Relaxed structures from a DFT study of CH3OH adsorbed on Ni/Si-terminated NiSi(111)

They can include metastable forms and reference structures, such as a clean host or a free molecule. Learned potentials proposed many of the starting structures, and made any amorphous part.

A slab (CH4Ni42OSi48), relaxed in rev-vdW-DF2 with the first 51 atoms held:
96
Lattice="12.2077 0 0 -3.6401 9.4845 0 0 0 25" pbc="T T F"
Si 10.925 0.632 6
Si 5.643 3.794 6
Si 0.36 6.955 6
Ni 10.224 2.833 6.214
Ni 4.942 5.995 6.214
Ni -0.341 9.156 6.214
Si 5.426 0.475 6.349
Si 0.144 3.637 6.349
Si 7.069 6.798 6.349
Si 1.746 1.488 6.425
Si 8.671 4.65 6.425
Si 3.389 7.811 6.425
Ni 3.874 2.291 6.56
Ni -1.409 5.453 6.56
Ni 5.516 8.614 6.56
Si 8.455 1.331 6.774
Si 3.172 4.492 6.774
Si -2.11 7.654 6.774
Ni 6.365 2.25 7.511
Ni 1.083 5.412 7.511
Ni 8.008 8.573 7.511
Ni -0.119 1.743 7.78
Ni 6.806 4.905 7.78
Ni 1.523 8.066 7.78
Si 9.998 2.662 8.517
Si 4.716 5.824 8.517
Si -0.567 8.985 8.517
Ni 2.372 1.702 8.731
Ni 9.297 4.863 8.731
Ni 4.015 8.025 8.731
Si 6.102 0.357 8.942
Si 4.499 2.505 8.866
Si 0.82 3.518 8.942
Si -0.783 5.667 8.866
Si 7.745 6.68 8.942
Si 6.142 8.828 8.866
Ni 8.229 1.16 9.077
Ni 2.947 4.321 9.077
Ni -2.336 7.483 9.077
Si 0.603 0.2 9.291
Si 7.528 3.361 9.291
Si 2.246 6.522 9.291
Ni 10.721 1.119 10.028
Ni 5.438 4.28 10.028
Ni 0.156 7.441 10.028
Ni 4.236 0.612 10.296
Ni -1.046 3.773 10.296
Ni 5.879 6.934 10.296
Si 2.147 1.531 11.033
Si 9.072 4.692 11.033
Si 3.789 7.854 11.033
Ni 6.725 0.553 11.225
Ni 8.368 6.876 11.224
Ni 1.423 3.73 11.276
Si 8.862 1.334 11.426
Si 3.574 4.501 11.416
Si -1.707 7.673 11.408
Si 5.172 2.364 11.49
Si -0.115 5.55 11.456
Si 6.809 8.686 11.488
Ni 0.378 0.001 11.575
Ni 7.308 3.165 11.576
Ni 2.024 6.329 11.583
Si -0.308 2.212 11.758
Si 6.607 5.383 11.797
Si 1.329 8.551 11.793
Ni 4.491 6.296 12.535
Ni -0.788 9.459 12.535
Ni 9.755 3.124 12.561
Ni -1.994 5.786 12.844
Ni 3.291 2.607 12.861
Ni 4.931 8.937 12.872
Si 6.558 0.298 13.631
Si 8.194 6.6 13.616
Ni 5.711 2.519 13.721
Si 1.28 3.405 13.686
Ni 0.456 5.665 13.694
Ni 7.377 8.828 13.71
Si 0.948 0.02 13.93
Ni -0.499 1.832 13.937
Si 7.839 3.194 13.94
Si 2.592 6.357 13.936
Si 4.222 4.402 14.028
Ni 6.425 5.021 13.994
Si -1.042 7.562 14.011
Ni 1.162 8.174 13.984
Si 9.503 1.225 14.054
Si -1.07 4.075 14.124
Si 4.196 0.893 14.248
Si 5.842 7.224 14.246
H 10.024 3.161 16.026
O 10.566 3.99 15.959
H 8.959 5.311 16.311
H -1.58 5.957 16.561
C 9.961 5.101 16.708
H 9.931 4.807 17.763

A slab (CH4Ni42OSi48), relaxed in rev-vdW-DF2 with the first 51 atoms held:
96
Lattice="12.2077 0 0 -3.6401 9.4845 0 0 0 25" pbc="T T F"
Si 10.925 0.632 6
Si 5.643 3.794 6
Si 0.36 6.955 6
Ni 10.224 2.833 6.214
Ni 4.942 5.995 6.214
Ni -0.341 9.156 6.214
Si 5.426 0.475 6.349
Si 0.144 3.637 6.349
Si 7.069 6.798 6.349
Si 1.746 1.488 6.425
Si 8.671 4.65 6.425
Si 3.389 7.811 6.425
Ni 3.874 2.291 6.56
Ni -1.409 5.453 6.56
Ni 5.516 8.614 6.56
Si 8.455 1.331 6.774
Si 3.172 4.492 6.774
Si -2.11 7.654 6.774
Ni 6.365 2.25 7.511
Ni 1.083 5.412 7.511
Ni 8.008 8.573 7.511
Ni -0.119 1.743 7.78
Ni 6.806 4.905 7.78
Ni 1.523 8.066 7.78
Si 9.998 2.662 8.517
Si 4.716 5.824 8.517
Si -0.567 8.985 8.517
Ni 2.372 1.702 8.731
Ni 9.297 4.863 8.731
Ni 4.015 8.025 8.731
Si 6.102 0.357 8.942
Si 4.499 2.505 8.866
Si 0.82 3.518 8.942
Si -0.783 5.667 8.866
Si 7.745 6.68 8.942
Si 6.142 8.828 8.866
Ni 8.229 1.16 9.077
Ni 2.947 4.321 9.077
Ni -2.336 7.483 9.077
Si 0.603 0.2 9.291
Si 7.528 3.361 9.291
Si 2.246 6.522 9.291
Ni 10.721 1.119 10.028
Ni 5.438 4.28 10.028
Ni 0.156 7.441 10.028
Ni 4.236 0.612 10.296
Ni -1.046 3.773 10.296
Ni 5.879 6.934 10.296
Si 2.147 1.531 11.033
Si 9.072 4.692 11.033
Si 3.789 7.854 11.033
Ni 6.722 0.553 11.227
Ni 8.369 6.876 11.224
Ni 1.421 3.732 11.281
Si 8.859 1.334 11.42
Si 3.573 4.501 11.418
Si -0.114 5.552 11.447
Si -1.707 7.68 11.404
Si 5.169 2.364 11.49
Si 6.811 8.686 11.488
Ni 0.376 0.002 11.573
Ni 7.304 3.17 11.581
Ni 2.025 6.332 11.58
Si -0.31 2.214 11.775
Si 6.609 5.386 11.805
Si 1.323 8.551 11.794
Ni 4.495 6.295 12.534
Ni -0.797 9.461 12.544
Ni 9.753 3.125 12.552
Ni -1.992 5.789 12.82
Ni 3.288 2.609 12.865
Ni 4.928 8.927 12.863
Si 6.552 0.29 13.63
Si 8.205 6.617 13.622
Ni 5.7 2.513 13.721
Si 1.268 3.403 13.693
Ni 0.458 5.656 13.675
Ni 7.373 8.84 13.717
Si 0.939 0.05 13.928
Si 7.83 3.149 13.946
Si 2.591 6.353 13.933
Si 9.498 1.224 14.029
Ni -0.515 1.86 13.968
Si 4.234 4.406 14.029
Ni 6.449 5.014 14.01
Si -1.051 7.551 14.014
Ni 1.155 8.168 13.984
Si -1.1 4.09 14.137
Si 5.845 7.221 14.245
Si 4.19 0.888 14.254
H 9.305 4.647 15.632
O 10.259 4.455 15.849
H 9.849 2.613 16.789
C 10.37 3.557 16.999
H -0.767 3.376 17.139
H 9.944 4.074 17.866

A slab (CH4Ni42OSi48), relaxed in rev-vdW-DF2 with the first 51 atoms held:
96
Lattice="12.2077 0 0 -3.6401 9.4845 0 0 0 25" pbc="T T F"
Si 10.925 0.632 6
Si 5.643 3.794 6
Si 0.36 6.955 6
Ni 10.224 2.833 6.214
Ni 4.942 5.995 6.214
Ni -0.341 9.156 6.214
Si 5.426 0.475 6.349
Si 0.144 3.637 6.349
Si 7.069 6.798 6.349
Si 1.746 1.488 6.425
Si 8.671 4.65 6.425
Si 3.389 7.811 6.425
Ni 3.874 2.291 6.56
Ni -1.409 5.453 6.56
Ni 5.516 8.614 6.56
Si 8.455 1.331 6.774
Si 3.172 4.492 6.774
Si -2.11 7.654 6.774
Ni 6.365 2.25 7.511
Ni 1.083 5.412 7.511
Ni 8.008 8.573 7.511
Ni -0.119 1.743 7.78
Ni 6.806 4.905 7.78
Ni 1.523 8.066 7.78
Si 9.998 2.662 8.517
Si 4.716 5.824 8.517
Si -0.567 8.985 8.517
Ni 2.372 1.702 8.731
Ni 9.297 4.863 8.731
Ni 4.015 8.025 8.731
Si 6.102 0.357 8.942
Si 4.499 2.505 8.866
Si 0.82 3.518 8.942
Si -0.783 5.667 8.866
Si 7.745 6.68 8.942
Si 6.142 8.828 8.866
Ni 8.229 1.16 9.077
Ni 2.947 4.321 9.077
Ni -2.336 7.483 9.077
Si 0.603 0.2 9.291
Si 7.528 3.361 9.291
Si 2.246 6.522 9.291
Ni 10.721 1.119 10.028
Ni 5.438 4.28 10.028
Ni 0.156 7.441 10.028
Ni 4.236 0.612 10.296
Ni -1.046 3.773 10.296
Ni 5.879 6.934 10.296
Si 2.147 1.531 11.033
Si 9.072 4.692 11.033
Si 3.789 7.854 11.033
Ni 6.726 0.553 11.225
Ni 1.439 3.715 11.227
Ni 8.346 6.894 11.281
Si 8.858 1.357 11.404
Si 3.576 4.496 11.42
Si -1.709 7.662 11.418
Si 6.811 8.713 11.447
Si 5.168 2.363 11.488
Si -0.114 5.525 11.49
Ni 0.383 0.009 11.58
Ni 7.301 3.164 11.573
Ni 2.021 6.331 11.58
Si -0.319 2.228 11.794
Si 6.615 5.375 11.776
Si 1.327 8.548 11.805
Ni 9.768 3.138 12.544
Ni -0.788 9.457 12.535
Ni 4.471 6.287 12.552
Ni 4.933 8.951 12.821
Ni 3.285 2.605 12.863
Ni -1.995 5.771 12.866
Si 6.562 0.294 13.622
Si 1.269 3.451 13.63
Ni 5.731 2.517 13.716
Ni 0.418 5.675 13.722
Si 8.193 6.564 13.693
Ni 7.382 8.818 13.675
Si 0.948 0.029 13.933
Si 7.864 3.212 13.927
Si 2.547 6.311 13.944
Si 9.515 1.228 14.014
Ni -0.488 1.845 13.984
Si 4.216 4.385 14.029
Ni 6.41 5.022 13.97
Si -1.049 7.567 14.029
Ni 1.166 8.176 14.01
Si 5.825 7.251 14.138
Si 4.202 0.899 14.245
Si -1.093 4.05 14.254
H 4.032 7.854 15.627
O 4.976 7.625 15.849
H 4.472 5.806 16.786
C 5.047 6.718 16.994
H 6.107 6.476 17.123
H 4.658 7.254 17.867

A slab (CH4Ni42OSi48), relaxed in rev-vdW-DF2 with the first 51 atoms held:
96
Lattice="12.2077 0 0 -3.6401 9.4845 0 0 0 25" pbc="T T F"
Si 10.925 0.632 6
Si 5.643 3.794 6
Si 0.36 6.955 6
Ni 10.224 2.833 6.214
Ni 4.942 5.995 6.214
Ni -0.341 9.156 6.214
Si 5.426 0.475 6.349
Si 0.144 3.637 6.349
Si 7.069 6.798 6.349
Si 1.746 1.488 6.425
Si 8.671 4.65 6.425
Si 3.389 7.811 6.425
Ni 3.874 2.291 6.56
Ni -1.409 5.453 6.56
Ni 5.516 8.614 6.56
Si 8.455 1.331 6.774
Si 3.172 4.492 6.774
Si -2.11 7.654 6.774
Ni 6.365 2.25 7.511
Ni 1.083 5.412 7.511
Ni 8.008 8.573 7.511
Ni -0.119 1.743 7.78
Ni 6.806 4.905 7.78
Ni 1.523 8.066 7.78
Si 9.998 2.662 8.517
Si 4.716 5.824 8.517
Si -0.567 8.985 8.517
Ni 2.372 1.702 8.731
Ni 9.297 4.863 8.731
Ni 4.015 8.025 8.731
Si 6.102 0.357 8.942
Si 4.499 2.505 8.866
Si 0.82 3.518 8.942
Si -0.783 5.667 8.866
Si 7.745 6.68 8.942
Si 6.142 8.828 8.866
Ni 8.229 1.16 9.077
Ni 2.947 4.321 9.077
Ni -2.336 7.483 9.077
Si 0.603 0.2 9.291
Si 7.528 3.361 9.291
Si 2.246 6.522 9.291
Ni 10.721 1.119 10.028
Ni 5.438 4.28 10.028
Ni 0.156 7.441 10.028
Ni 4.236 0.612 10.296
Ni -1.046 3.773 10.296
Ni 5.879 6.934 10.296
Si 2.147 1.531 11.033
Si 9.072 4.692 11.033
Si 3.789 7.854 11.033
Ni 6.724 0.554 11.227
Ni 8.368 6.877 11.23
Ni 1.419 3.732 11.284
Si 8.862 1.335 11.424
Si 3.573 4.497 11.417
Si -0.114 5.552 11.442
Si -1.707 7.679 11.406
Si 5.171 2.363 11.491
Si 6.81 8.688 11.486
Ni 0.377 0.002 11.573
Ni 7.306 3.166 11.577
Ni 2.027 6.33 11.579
Si -0.311 2.212 11.773
Si 6.611 5.385 11.802
Si 1.327 8.55 11.793
Ni 4.495 6.291 12.531
Ni -0.794 9.459 12.542
Ni 9.75 3.128 12.562
Ni -1.99 5.788 12.824
Ni 3.291 2.603 12.865
Ni 4.931 8.928 12.863
Si 6.556 0.287 13.632
Si 8.201 6.607 13.631
Ni 5.704 2.51 13.725
Si 1.277 3.393 13.695
Ni 0.465 5.65 13.664
Ni 7.375 8.833 13.714
Si 0.942 0.037 13.929
Si 7.833 3.153 13.941
Si 2.596 6.348 13.932
Si 9.5 1.222 14.043
Ni -0.508 1.846 13.964
Si 4.232 4.4 14.028
Ni 6.441 5.01 14
Si -1.039 7.554 14.008
Ni 1.164 8.164 13.983
Si -1.081 4.072 14.119
Si 5.844 7.218 14.239
Si 4.194 0.883 14.255
H 9.599 5.085 15.643
O 10.307 4.421 15.85
H -0.564 5.793 16.731
C -1.075 4.853 16.98
H -0.348 4.05 17.14
H -1.731 4.962 17.85
